Relaxed surfaces of SbNaO2 (C2/c)

Miller indices refer to the conventional cell with roughly a = 5.5 Å, b = 33.3 Å, c = 5.9 Å, beta = 98.7°. A slab's termination, or an adsorbate's site, needn't be the most stable one. Unless it was free, the lattice is the bulk crystal's, which may come from another functional.

A (010) slab (8 Na, 16 O and 8 Sb atoms), relaxed in r2SCAN:
32
Lattice="5.4905 0 0 -0.8898 5.8234 0 0 0 28.2926" pbc="T T F"
Sb 2.523 1.456 7.408
Na -0.667 4.368 7.622
O 4.241 0.239 7.947
O 0.804 2.672 7.947
O 1.531 0.263 8.645
O 3.515 2.649 8.645
Sb -0.222 1.456 9.129
Na 2.078 4.368 9.216
Na 2.523 1.456 11.314
Sb -0.667 4.368 11.348
O 1.115 3.188 11.796
O 3.041 5.547 11.796
O 3.859 3.186 12.604
O 0.296 5.549 12.604
Na -0.222 1.456 13.078
Sb 2.078 4.368 13.054
Sb 2.523 1.456 15.239
Na -0.667 4.368 15.215
O 4.304 0.275 15.688
O 0.741 2.637 15.688
O 1.56 0.276 16.497
O 3.486 2.635 16.497
Sb -0.222 1.456 16.945
Na 2.078 4.368 16.979
Na 2.523 1.456 19.077
Sb -0.667 4.368 19.164
O 1.086 3.174 19.647
O 3.07 5.561 19.647
O 3.796 3.151 20.346
O 0.36 5.584 20.346
Na -0.222 1.456 20.671
Sb 2.078 4.368 20.885

A (010) slab (8 Na, 16 O and 8 Sb atoms), relaxed in r2SCAN:
32
Lattice="5.4905 0 0 -0.8898 5.8234 0 0 0 29.4278" pbc="T T F"
Sb 2.523 1.456 7.395
Na -0.667 4.368 7.616
O 4.241 0.239 7.936
O 0.805 2.673 7.936
O 1.53 0.263 8.631
O 3.515 2.649 8.631
Sb -0.222 1.456 9.118
Na 2.078 4.368 9.188
Na 2.523 1.456 11.308
Sb -0.667 4.368 11.375
O 1.08 3.17 11.865
O 3.075 5.565 11.865
O 3.786 3.157 12.553
O 0.37 5.578 12.553
Na -0.222 1.456 12.953
Sb 2.078 4.368 13.084
Sb -0.222 1.456 16.344
Na 2.078 4.368 16.475
O 1.486 0.246 16.874
O 3.56 2.666 16.874
O 4.271 0.258 17.563
O 0.775 2.654 17.563
Sb 2.523 1.456 18.053
Na -0.667 4.368 18.12
Na -0.222 1.456 20.24
Sb 2.078 4.368 20.31
O 3.831 3.175 20.797
O 0.325 5.56 20.797
O 1.05 3.151 21.492
O 3.105 5.584 21.492
Na 2.523 1.456 21.811
Sb -0.667 4.368 22.033
